Relaxed structures from a DFT study of Ag on Al's site in Al2O3 (R-3c)

They can include metastable forms and reference structures, such as a clean host or a free molecule. Learned potentials proposed many of the starting structures, and made any amorphous part.

A periodic cell (AgAl75O114, charge -2), relaxed in r2SCAN:
190
Lattice="4.7594 10.9914 -4.332 7.1392 -9.6175 -4.332 -11.8986 -1.3739 -4.332" pbc="T T T"
O -0.738 -1.485 -11.902
O 1.649 0.114 -11.925
O -0.919 1.379 -11.923
Al 0 0.002 -11.074
Al 0.012 -2.745 -10.586
Al -2.376 1.376 -10.588
Al 2.379 1.374 -10.606
O 3.101 -2.862 -9.76
O -4.011 -1.258 -9.756
O 0.733 -1.263 -9.757
O 5.486 -1.259 -9.758
O -1.454 -0.001 -9.758
O 3.301 0 -9.769
O 0.729 1.262 -9.769
O 5.486 1.266 -9.757
O -1.65 2.867 -9.76
O 3.107 2.859 -9.769
O 0.919 4.118 -9.757
O -1.648 -5.368 -9.737
O -3.839 -4.096 -9.722
O 0.921 -4.127 -9.745
O -1.64 -2.85 -9.746
O -4.016 1.268 -9.748
O -3.837 4.119 -9.748
O -1.655 5.387 -9.745
Al -4.768 -5.476 -8.89
Al 0.001 -5.5 -8.905
Al -2.372 -1.366 -8.899
Al 2.381 -1.366 -8.909
Al 7.127 -1.371 -8.899
Al -4.755 2.741 -8.905
Al 0.006 2.742 -8.909
Al 4.751 2.745 -8.909
Al -2.385 6.87 -8.905
Al -4.754 -8.23 -8.429
Al -2.372 -4.125 -8.42
Al 2.375 -4.119 -8.427
Al -4.77 -0.024 -8.41
Al 0.016 0.009 -8.415
Al 4.743 0.01 -8.415
Al 9.516 0.009 -8.42
Al -2.376 4.124 -8.427
Al 2.379 4.103 -8.415
Al -4.775 8.241 -8.429
O -0.924 -9.621 -7.593
O -3.106 -8.355 -7.593
O -5.496 -6.76 -7.567
O -0.727 -6.764 -7.591
O -3.298 -5.489 -7.57
O 1.46 -5.499 -7.586
O -5.489 -4.249 -7.573
O -0.721 -4.238 -7.583
O 4.012 -4.228 -7.58
O -3.073 -2.647 -7.571
O 1.644 -2.649 -7.591
O 6.409 -2.629 -7.581
O -5.563 -1.454 -7.583
O -0.915 -1.371 -7.586
O 3.847 -1.412 -7.639
O 8.588 -1.337 -7.571
O -3.102 -0.115 -7.581
O 1.659 -0.124 -7.609
O 6.403 -0.107 -7.586
O -5.438 1.509 -7.574
O -0.767 1.495 -7.639
O 4.036 1.499 -7.609
O 8.789 1.495 -7.583
O 1.442 2.746 -7.609
O 6.23 2.749 -7.591
O -3.288 2.761 -7.58
O -5.489 4.016 -7.584
O -0.737 4.021 -7.591
O 4.057 4.038 -7.639
O 8.791 4.014 -7.586
O -7.856 5.615 -7.573
O -3.113 5.606 -7.586
O 1.649 5.599 -7.586
O -5.677 6.864 -7.567
O -0.931 6.865 -7.583
O -3.115 8.132 -7.591
O -7.473 -0.133 -7.549
Al -7.142 -6.869 -6.741
Al -2.379 -6.871 -6.742
Al 2.381 -6.868 -6.741
Al -4.716 -2.78 -6.737
Al 0.002 -2.751 -6.734
Al 4.757 -2.74 -6.746
Al 9.524 -2.694 -6.737
Al -7.105 1.398 -6.744
Al -2.372 1.372 -6.746
Al 7.14 1.377 -6.734
Al -4.76 5.493 -6.741
Al -0.004 5.495 -6.734
Al 4.753 5.49 -6.746
Al -2.382 9.617 -6.742
Al 2.379 1.374 -6.592
Al 2.37 -9.609 -6.254
Al -4.763 -5.509 -6.254
Al -0.001 -5.5 -6.256
Al 4.748 -5.48 -6.261
Al -7.066 -1.37 -6.27
Al 2.379 -1.377 -6.279
Al -4.741 2.749 -6.261
Al -0.003 2.749 -6.279
Al 4.762 2.749 -6.279
Al -9.56 2.809 -6.27
Al -2.384 6.872 -6.256
Al 7.131 6.852 -6.261
Al -2.368 -1.374 -6.246
Al 7.132 -1.363 -6.246
Al 2.373 6.858 -6.246
O 3.187 0.036 -5.556
O 0.817 1.343 -5.556
O 3.133 2.742 -5.556
O 3.113 -8.131 -5.413
O 0.927 -6.875 -5.428
O 5.669 -6.861 -5.418
O -1.654 -5.611 -5.426
O 3.105 -5.607 -5.416
O 7.848 -5.575 -5.353
O -8.793 -4.025 -5.418
O -4.028 -4.025 -5.414
O 0.725 -4.026 -5.416
O 5.483 -4.004 -5.412
O -6.205 -2.759 -5.405
O -1.465 -2.768 -5.424
O 3.295 -2.761 -5.424
O -8.782 -1.491 -5.44
O -4.008 -1.497 -5.39
O 0.714 -1.514 -5.438
O 5.489 -1.488 -5.417
O -6.373 0.112 -5.353
O -1.654 0.111 -5.417
O -8.597 1.384 -5.44
O -3.83 1.374 -5.412
O 5.713 1.375 -5.438
O -6.397 2.641 -5.418
O -1.659 2.648 -5.424
O -4.03 4.236 -5.416
O 5.502 4.234 -5.424
O 0.711 4.26 -5.438
O -1.471 5.506 -5.416
O 3.302 5.498 -5.417
O 0.714 6.773 -5.424
O 5.484 6.751 -5.412
O 3.086 8.341 -5.39
O 0.908 9.622 -5.414
Al 4.762 -8.24 -4.573
Al -2.377 -4.134 -4.567
Al 2.371 -4.123 -4.573
Al -9.519 0 -4.613
Al -4.739 -0.003 -4.558
Al 0.051 0.027 -4.6
Al 4.709 0.03 -4.6
Al -2.377 4.129 -4.573
Al 2.378 4.063 -4.6
Al 4.746 8.226 -4.558
Al 2.379 -6.875 -4.095
Al -4.767 -2.754 -4.088
Al -0.016 -2.728 -4.078
Al 4.757 -2.734 -4.098
Al -7.131 1.362 -4.097
Al -2.367 1.368 -4.098
Al 0.025 5.499 -4.078
Al 4.748 5.487 -4.098
Ag 2.379 1.374 -3.567
O 3.842 -4.125 -3.252
O -0.858 -1.326 -3.251
O 4.035 -1.267 -3.252
O -0.736 1.261 -3.252
O -3.114 2.856 -3.252
O 3.839 4.128 -3.252
O 1.66 5.527 -3.251
O 1.655 -5.403 -3.248
O -0.929 -4.127 -3.249
O -3.137 -2.886 -3.239
O 1.645 -2.916 -3.242
O -5.485 -1.27 -3.238
O 1.241 -0.333 -3.217
O -3.315 0.007 -3.241
O -5.487 1.27 -3.235
O 1.47 3.212 -3.217
O -0.969 4.154 -3.242
Al -2.429 -1.396 -2.405
Al 2.383 -1.416 -2.412
Al -0.039 2.765 -2.412
Al -0.033 -0.066 -1.938
O -1.667 -0.117 -1.073
O 0.719 1.48 -1.108
O 0.903 -1.407 -1.021
